Relaxed surfaces of Sr2Hf3N5 (P21/m)

Miller indices refer to the conventional cell with roughly a = 13.8 Å, b = 3.3 Å, c = 6.1 Å, beta = 96.8°. A slab's termination, or an adsorbate's site, needn't be the most stable one. Unless it was free, the lattice is the bulk crystal's, which may come from another functional.

A (20-1) slab (18 Hf, 30 N and 12 Sr atoms), relaxed in r2SCAN:
60
Lattice="3.2995 0 0 0 17.2905 0 0 0 27.8246" pbc="T T F"
Sr 2.475 4.507 7.606
Sr 2.475 14.73 7.688
N 0.825 6.704 7.847
N 0.825 16.844 7.813
Hf 2.475 0.988 8.027
N 0.825 2.56 7.996
Hf 2.475 8.02 8.189
N 0.825 12.656 8.161
N 0.825 9.657 8.253
Hf 2.475 11.244 8.296
N 2.475 1.15 10.085
Hf 0.825 2.724 10.189
N 2.475 4.164 10.344
Sr 0.825 6.085 10.301
N 2.475 8.068 10.341
N 2.475 11.222 10.339
Sr 0.825 16.387 10.287
Hf 0.825 12.995 10.435
N 2.475 14.382 10.406
Hf 0.825 9.523 10.512
N 0.825 2.892 12.457
Sr 2.475 0.827 12.639
Hf 2.475 4.3 12.623
N 0.825 13.117 12.598
N 0.825 5.995 12.841
Hf 2.475 7.689 12.792
Sr 2.475 11.127 12.841
Hf 2.475 14.603 12.778
N 0.825 9.147 12.852
N 0.825 16.121 12.863
Sr 0.825 2.423 14.983
N 2.475 4.404 14.972
Hf 0.825 5.862 15.033
N 2.475 7.556 14.983
N 2.475 14.72 14.961
Hf 0.825 16.238 15.047
N 2.475 0.434 15.227
Hf 0.825 9.251 15.201
Sr 0.825 12.723 15.185
N 2.475 10.659 15.367
Hf 2.475 4.028 17.312
Hf 2.475 0.556 17.389
N 0.825 16.46 17.419
N 0.825 2.329 17.486
N 0.825 5.483 17.484
Sr 2.475 7.465 17.524
N 0.825 9.387 17.48
Sr 2.475 14.454 17.538
Hf 2.475 10.826 17.636
N 0.825 12.401 17.74
Hf 0.825 2.307 19.528
N 2.475 3.893 19.572
Hf 0.825 5.531 19.635
N 2.475 0.895 19.664
N 2.475 10.991 19.828
Hf 0.825 12.563 19.797
N 2.475 6.846 19.978
N 2.475 13.998 20.011
Sr 0.825 16.111 20.136
Sr 0.825 9.043 20.219

A (20-1) slab with Hf2N4Sr2 beyond the crystal's formula (14 Hf, 24 N and 10 Sr atoms), relaxed in r2SCAN:
48
Lattice="3.2995 0 0 0 17.2905 0 0 0 27.4196" pbc="T T F"
Sr 2.475 10.445 7.242
N 0.825 8.786 7.996
Hf 2.475 7.229 8.14
N 0.825 5.924 8.24
Sr 0.825 2.372 9.713
Sr 0.825 12.837 9.772
N 2.475 14.873 10.032
N 2.475 10.62 10.143
N 2.475 0.537 10.215
Hf 0.825 5.625 10.226
N 2.475 7.355 10.193
Hf 0.825 9.266 10.182
Hf 0.825 16.251 10.221
N 2.475 4.253 10.465
N 0.825 16.477 12.271
Hf 2.475 0.679 12.359
N 0.825 9.375 12.353
N 0.825 2.29 12.543
Hf 2.475 3.924 12.545
Hf 2.475 10.895 12.5
Sr 2.475 14.308 12.481
Sr 2.475 7.371 12.648
N 0.825 12.374 12.622
N 0.825 5.364 12.75
N 2.475 0.707 14.669
N 2.475 10.988 14.798
Sr 0.825 15.991 14.771
Hf 0.825 2.147 14.874
N 2.475 3.782 14.877
Sr 0.825 9.053 14.939
Hf 0.825 12.467 14.92
Hf 0.825 5.393 15.061
N 2.475 6.885 15.148
N 2.475 13.987 15.067
N 0.825 1.818 16.955
Hf 2.475 0.446 17.193
N 0.825 5.534 17.205
Hf 2.475 7.11 17.198
Hf 2.475 14.095 17.238
N 0.825 16.007 17.227
N 0.825 12.742 17.277
N 0.825 8.489 17.388
Sr 2.475 10.525 17.648
Sr 2.475 3.699 17.707
N 2.475 0.147 19.18
Hf 0.825 16.133 19.279
N 2.475 14.576 19.423
Sr 0.825 12.917 20.178

A (20-1) slab with Hf2N4Sr2 beyond the crystal's formula (32 Hf, 54 N and 22 Sr atoms), relaxed in r2SCAN:
108
Lattice="3.2995 0 0 0 34.5811 0 0 0 27.8246" pbc="T T F"
Sr 2.475 31.549 7.448
Sr 2.475 21.756 7.54
Sr 2.475 14.677 7.668
N 0.825 16.813 7.795
N 0.825 23.908 7.802
Hf 2.475 18.232 7.994
N 0.825 19.806 7.965
N 0.825 29.807 8.148
N 0.825 12.723 8.218
Hf 2.475 25.223 8.186
Hf 2.475 11.171 8.29
N 0.825 26.838 8.256
Hf 2.475 28.369 8.328
N 0.825 9.84 8.378
Sr 0.825 6.138 10.018
Sr 0.825 33.914 9.98
N 2.475 18.402 10.057
Hf 0.825 19.973 10.139
Sr 0.825 23.308 10.248
N 2.475 1.343 10.275
Hf 0.825 9.431 10.34
Sr 0.825 16.372 10.271
N 2.475 21.401 10.31
N 2.475 31.676 10.342
N 2.475 11.203 10.356
Hf 0.825 13.002 10.397
N 2.475 14.371 10.424
N 2.475 25.269 10.361
N 2.475 28.438 10.352
Hf 0.825 30.309 10.397
Hf 0.825 2.741 10.483
N 2.475 4.298 10.483
Hf 0.825 26.73 10.526
N 2.475 8.082 10.643
N 0.825 20.155 12.446
N 0.825 2.942 12.526
N 0.825 30.427 12.541
Hf 2.475 4.441 12.649
N 0.825 13.103 12.605
Sr 2.475 18.098 12.618
Hf 2.475 21.56 12.574
Sr 2.475 0.786 12.714
Hf 2.475 24.936 12.709
Hf 2.475 31.945 12.694
N 0.825 6.051 12.806
Hf 2.475 7.711 12.806
Sr 2.475 11.113 12.831
Hf 2.475 14.589 12.78
N 0.825 23.263 12.777
N 0.825 26.396 12.835
Sr 2.475 28.404 12.823
N 0.825 33.416 12.836
N 0.825 16.112 12.859
N 0.825 9.145 12.977
N 2.475 21.697 14.848
Sr 0.825 2.437 15.002
N 2.475 4.445 14.99
N 2.475 7.578 15.048
N 2.475 14.729 14.966
Hf 0.825 16.252 15.045
Sr 0.825 19.728 14.994
Hf 0.825 23.131 15.019
N 2.475 24.79 15.019
N 2.475 32.006 14.989
Hf 0.825 5.905 15.116
Sr 0.825 30.055 15.11
Hf 0.825 33.477 15.131
Sr 0.825 12.744 15.206
N 2.475 17.738 15.22
Hf 0.825 26.4 15.176
N 2.475 0.414 15.284
Hf 0.825 9.281 15.251
N 2.475 27.899 15.299
N 2.475 10.686 15.379
N 0.825 22.759 17.182
Hf 2.475 4.112 17.299
N 0.825 26.544 17.341
Hf 2.475 28.1 17.341
Hf 2.475 0.532 17.427
N 0.825 16.47 17.4
Hf 2.475 17.839 17.427
N 0.825 2.404 17.473
N 0.825 5.572 17.463
N 0.825 9.44 17.515
N 0.825 19.638 17.468
Hf 2.475 21.411 17.484
N 0.825 29.499 17.55
N 0.825 33.747 17.483
Sr 2.475 7.533 17.577
Sr 2.475 14.469 17.553
Hf 2.475 10.868 17.686
N 0.825 12.439 17.768
Sr 2.475 24.703 17.807
Sr 2.475 31.509 17.844
N 2.475 21.002 19.446
Hf 0.825 2.472 19.497
Hf 0.825 19.67 19.535
N 2.475 4.003 19.569
Hf 0.825 5.619 19.639
N 2.475 18.118 19.607
N 2.475 1.034 19.676
Hf 0.825 12.609 19.83
N 2.475 11.035 19.859
N 2.475 6.933 20.023
N 2.475 14.028 20.03
Sr 0.825 16.164 20.157
Sr 0.825 9.085 20.284
Sr 0.825 33.873 20.377

A (20-1) slab with HfN3Sr2 beyond the crystal's formula (16 Hf, 28 N and 12 Sr atoms), relaxed in r2SCAN:
56
Lattice="3.2995 0 0 0 17.2905 0 0 0 27.7642" pbc="T T F"
Sr 2.475 0.311 7.039
Sr 2.475 10.892 7.672
N 0.825 13.008 7.814
N 0.825 15.98 7.858
Hf 2.475 14.402 7.994
N 0.825 8.966 8.222
Hf 2.475 7.426 8.292
N 0.825 6.103 8.398
Sr 0.825 2.501 9.863
N 2.475 14.721 10.029
Hf 0.825 16.318 10.061
N 2.475 0.502 10.206
Sr 0.825 12.62 10.285
Hf 0.825 5.735 10.351
N 2.475 7.464 10.375
Hf 0.825 9.249 10.414
N 2.475 10.622 10.427
N 2.475 4.378 10.654
N 0.825 16.488 12.324
Hf 2.475 0.633 12.427
N 0.825 9.342 12.611
Sr 2.475 14.403 12.554
N 0.825 2.307 12.663
Hf 2.475 3.96 12.743
Hf 2.475 10.84 12.77
N 0.825 12.377 12.829
Sr 2.475 7.341 12.876
N 0.825 5.365 13.021
N 2.475 0.706 14.743
N 2.475 10.985 14.935
Sr 0.825 16.02 14.889
Hf 0.825 2.111 15.021
Hf 0.825 12.521 14.995
N 2.475 3.764 15.101
Sr 0.825 8.959 15.21
N 2.475 14.02 15.153
Hf 0.825 5.438 15.337
N 2.475 6.873 15.44
N 0.825 1.693 17.11
N 0.825 12.739 17.338
Hf 2.475 0.336 17.413
Hf 2.475 14.113 17.35
N 0.825 15.898 17.389
Sr 2.475 10.742 17.479
N 0.825 5.569 17.558
Hf 2.475 7.044 17.703
N 0.825 8.641 17.735
Sr 2.475 3.57 17.901
N 2.475 17.259 19.366
N 2.475 14.395 19.542
Hf 0.825 15.936 19.472
Hf 0.825 8.96 19.77
N 2.475 7.382 19.906
N 2.475 10.354 19.95
Sr 0.825 12.47 20.092
Sr 0.825 5.761 20.725

A (20-1) slab with Sr6 beyond the crystal's formula (24 Hf, 40 N and 22 Sr atoms), relaxed in r2SCAN:
86
Lattice="6.599 0 0 0 17.2905 0 0 0 27.5185" pbc="T T F"
Sr 0.823 7.108 7.309
Sr 4.133 17.036 7.346
Sr 4.122 9.88 7.642
Sr 2.488 4.447 9.668
Sr 5.758 4.443 9.666
N 0.821 6.818 9.797
N 4.126 16.894 9.811
Sr 2.458 14.691 9.853
Sr 5.792 14.694 9.859
N 4.118 6.757 10.014
N 0.821 16.85 10.139
Hf 2.432 1.004 10.29
Hf 5.818 1 10.297
N 0.822 2.526 10.269
N 4.124 2.577 10.28
Hf 2.496 8.092 10.321
Hf 5.751 8.096 10.34
N 4.124 9.719 10.413
Hf 2.452 11.292 10.543
Hf 5.795 11.298 10.523
N 0.828 12.713 10.486
N 4.123 12.725 10.514
N 0.822 9.735 10.562
N 2.49 1.144 12.34
N 5.76 1.143 12.365
Hf 0.82 2.735 12.438
Hf 4.128 2.71 12.393
Sr 0.82 6.088 12.372
Sr 4.132 6.072 12.407
N 2.469 8.091 12.519
N 5.777 8.083 12.517
Sr 4.128 16.378 12.536
N 2.465 4.157 12.59
N 5.785 4.154 12.574
N 2.481 11.238 12.617
N 5.768 11.234 12.603
Sr 0.822 16.391 12.595
Hf 0.819 9.558 12.702
Hf 4.127 9.567 12.687
Hf 0.82 13.028 12.71
Hf 4.126 13.008 12.693
N 2.475 14.399 12.748
N 5.774 14.39 12.724
N 0.824 2.891 14.771
N 4.125 2.9 14.795
Hf 2.479 4.263 14.809
Hf 5.772 4.282 14.825
Hf 2.481 7.733 14.816
Hf 5.772 7.723 14.831
Sr 2.477 0.9 14.923
N 0.819 6.052 14.902
N 4.13 6.056 14.915
N 0.835 13.133 14.929
N 4.114 13.137 14.944
Sr 5.77 0.912 14.982
N 0.831 9.2 15
N 4.121 9.208 15.002
Sr 2.479 11.202 15.146
Sr 5.766 11.219 15.111
Hf 2.479 14.556 15.081
Hf 5.77 14.58 15.125
N 0.81 16.147 15.178
N 4.138 16.147 15.154
N 2.472 4.577 17.032
N 5.775 4.566 17.004
Hf 0.847 5.999 16.976
Hf 4.104 5.993 16.995
N 2.477 7.556 16.957
N 5.775 7.572 17.105
Hf 0.803 9.199 17.198
Hf 4.148 9.194 17.178
N 5.775 14.713 17.238
N 2.477 14.765 17.25
Hf 0.868 16.287 17.228
Hf 4.08 16.29 17.221
N 2.478 0.441 17.38
N 5.78 10.533 17.504
N 5.772 0.396 17.707
Sr 0.842 2.599 17.666
Sr 4.107 2.596 17.659
N 2.478 10.473 17.722
Sr 0.811 12.844 17.85
Sr 4.141 12.847 17.852
Sr 5.776 7.41 19.877
Sr 5.765 0.254 20.172
Sr 2.476 10.183 20.21

A (20-1) slab with HfN3Sr4 beyond the crystal's formula (28 Hf, 48 N and 22 Sr atoms), relaxed in r2SCAN:
98
Lattice="6.599 0 0 0 17.2905 0 0 0 27.4786" pbc="T T F"
Sr 2.477 4.963 7.296
Sr 2.474 0.668 7.374
Sr 5.774 0.703 7.357
N 0.822 16.288 8.042
N 4.127 16.287 8.034
Hf 2.473 14.719 8.169
Hf 5.775 14.725 8.165
N 0.824 13.423 8.262
N 4.125 13.423 8.263
Sr 0.827 9.842 9.661
Sr 4.122 9.843 9.669
N 2.475 5.097 9.776
Sr 0.797 2.948 9.919
Sr 4.152 2.948 9.921
N 5.774 5.076 10.09
N 2.472 0.797 10.191
N 5.776 0.8 10.184
Hf 0.786 6.485 10.233
Hf 4.165 6.483 10.231
Hf 4.124 13.099 10.244
N 2.475 14.84 10.223
N 5.774 14.848 10.222
Hf 0.821 16.714 10.235
Hf 4.128 16.716 10.233
N 5.775 8.015 10.258
N 2.473 8.054 10.286
Hf 0.825 13.094 10.251
N 2.478 11.723 10.472
N 5.771 11.726 10.473
N 0.834 6.659 12.288
N 4.116 6.659 12.288
Hf 2.477 8.158 12.37
Hf 5.772 8.179 12.415
N 0.824 16.835 12.419
N 4.125 16.84 12.395
Hf 2.472 1.068 12.543
Sr 2.474 4.504 12.468
Sr 5.775 4.517 12.524
Hf 5.777 1.072 12.555
N 0.826 2.559 12.641
N 4.123 2.562 12.644
N 0.817 9.768 12.589
N 4.132 9.761 12.583
Hf 2.468 11.393 12.557
Hf 5.78 11.393 12.558
N 0.827 12.831 12.735
Sr 2.471 14.836 12.682
Sr 5.777 14.837 12.682
N 4.123 12.837 12.773
N 2.473 8.2 14.743
N 5.776 8.193 14.705
N 2.473 1.181 14.838
N 5.775 1.177 14.835
Sr 0.828 6.194 14.797
Sr 4.121 6.193 14.797
Hf 0.828 2.672 14.935
Hf 4.122 2.668 14.924
Hf 0.832 9.638 14.922
Hf 4.118 9.637 14.921
N 2.482 11.262 14.89
N 5.766 11.269 14.896
Sr 0.825 16.527 15.011
Sr 4.124 16.513 14.955
N 2.475 4.195 15.059
N 5.774 4.191 15.083
Hf 0.823 12.873 15.108
Hf 4.126 12.851 15.064
N 2.466 14.371 15.19
N 5.782 14.371 15.19
N 0.822 9.307 17.007
N 4.128 9.305 17.006
Hf 2.478 4.316 17.243
Hf 5.771 4.314 17.246
Hf 2.474 7.936 17.228
Hf 5.774 7.932 17.234
N 0.827 12.977 17.193
N 4.123 13.015 17.221
Hf 2.513 14.545 17.245
Hf 5.733 14.547 17.248
N 0.827 2.942 17.288
N 4.122 2.94 17.295
N 0.825 6.19 17.255
N 4.125 6.183 17.257
N 4.125 15.954 17.389
Sr 2.502 0.792 17.559
Sr 5.747 0.792 17.557
N 0.824 15.934 17.702
Sr 2.472 11.188 17.818
Sr 5.777 11.187 17.81
N 2.475 7.607 19.216
N 5.774 7.607 19.215
Hf 0.826 6.311 19.31
Hf 4.123 6.305 19.314
N 2.477 4.742 19.436
N 5.772 4.743 19.444
Sr 4.125 3.037 20.122
Sr 0.825 3.072 20.105
Sr 0.822 16.067 20.182

A (20-1) slab with Hf2N6Sr2 beyond the crystal's formula (32 Hf, 56 N and 22 Sr atoms), relaxed in r2SCAN:
110
Lattice="6.599 0 0 0 17.2905 0 0 0 27.7642" pbc="T T F"
Sr 5.774 0.226 7.078
Sr 2.475 10.959 7.621
Sr 5.774 10.903 7.65
N 0.841 12.977 7.812
N 4.109 12.977 7.812
N 0.762 15.913 7.938
N 4.187 15.913 7.938
Hf 5.774 14.377 8.017
Hf 2.474 14.526 7.951
N 0.824 8.964 8.232
N 4.125 8.965 8.229
Hf 2.473 7.432 8.285
Hf 5.776 7.421 8.285
N 0.827 6.097 8.381
N 4.122 6.096 8.376
Sr 0.84 2.452 9.85
Sr 4.11 2.452 9.855
N 2.475 14.752 10.015
Hf 0.832 16.31 10.024
Hf 4.117 16.309 10.022
N 5.773 14.693 10.073
N 5.775 0.511 10.2
N 2.474 0.511 10.305
Hf 0.824 5.701 10.337
Hf 4.125 5.706 10.325
Sr 0.843 12.629 10.263
Sr 4.106 12.629 10.263
N 5.772 7.446 10.364
N 2.477 7.452 10.364
Hf 0.826 9.252 10.398
Hf 4.123 9.252 10.396
N 2.473 10.614 10.443
N 5.775 10.624 10.434
N 2.478 4.347 10.624
N 5.771 4.341 10.626
Hf 2.476 0.618 12.426
Hf 5.773 0.619 12.438
N 0.816 16.483 12.366
N 4.133 16.483 12.367
Sr 2.474 14.413 12.543
N 0.823 9.341 12.613
N 4.126 9.345 12.605
Sr 5.774 14.418 12.553
N 0.822 2.301 12.682
N 4.128 2.297 12.674
Hf 5.776 3.948 12.729
Hf 2.472 3.953 12.731
Hf 2.475 10.836 12.769
Hf 5.773 10.838 12.766
N 0.826 12.373 12.83
N 4.123 12.374 12.831
N 0.826 5.357 12.949
Sr 2.475 7.336 12.853
Sr 5.774 7.335 12.852
N 4.124 5.356 12.994
N 2.474 0.715 14.815
N 5.775 0.715 14.77
N 2.474 10.989 14.934
N 5.775 10.988 14.933
Sr 0.825 16.026 14.911
Sr 4.125 16.027 14.912
Hf 0.827 2.118 15.033
Hf 4.123 2.123 15.036
Hf 0.824 12.526 14.995
Hf 4.125 12.524 14.999
N 2.478 3.77 15.082
N 5.771 3.774 15.09
Sr 0.825 8.949 15.221
Sr 4.124 8.943 15.211
N 2.476 14.021 15.151
N 5.773 14.016 15.159
Hf 0.824 5.453 15.339
Hf 4.126 5.452 15.326
N 2.484 6.879 15.398
N 5.765 6.879 15.397
N 0.822 1.724 17.141
N 4.128 1.731 17.138
N 0.826 12.748 17.321
N 4.123 12.738 17.33
Hf 2.476 0.37 17.427
Hf 5.773 0.365 17.439
Hf 2.474 14.11 17.366
Hf 5.775 14.11 17.369
N 0.823 15.91 17.4
N 4.127 15.916 17.401
N 0.826 5.56 17.459
Sr 2.457 10.733 17.501
Sr 5.793 10.733 17.501
N 4.124 5.561 17.564
Hf 2.468 7.052 17.74
Hf 5.781 7.053 17.742
N 0.825 8.61 17.75
N 4.125 8.669 17.691
Sr 2.459 3.619 17.914
Sr 5.789 3.619 17.909
N 2.473 17.265 19.384
N 5.776 17.265 19.389
N 2.476 14.398 19.532
N 5.773 14.397 19.535
Hf 0.827 15.93 19.479
Hf 4.122 15.941 19.479
Hf 4.125 8.985 19.747
N 2.538 7.449 19.826
N 5.711 7.449 19.826
Hf 0.826 8.836 19.813
N 2.459 10.384 19.952
N 5.79 10.385 19.952
Sr 0.825 12.403 20.143
Sr 4.124 12.459 20.114
Sr 4.124 5.846 20.686
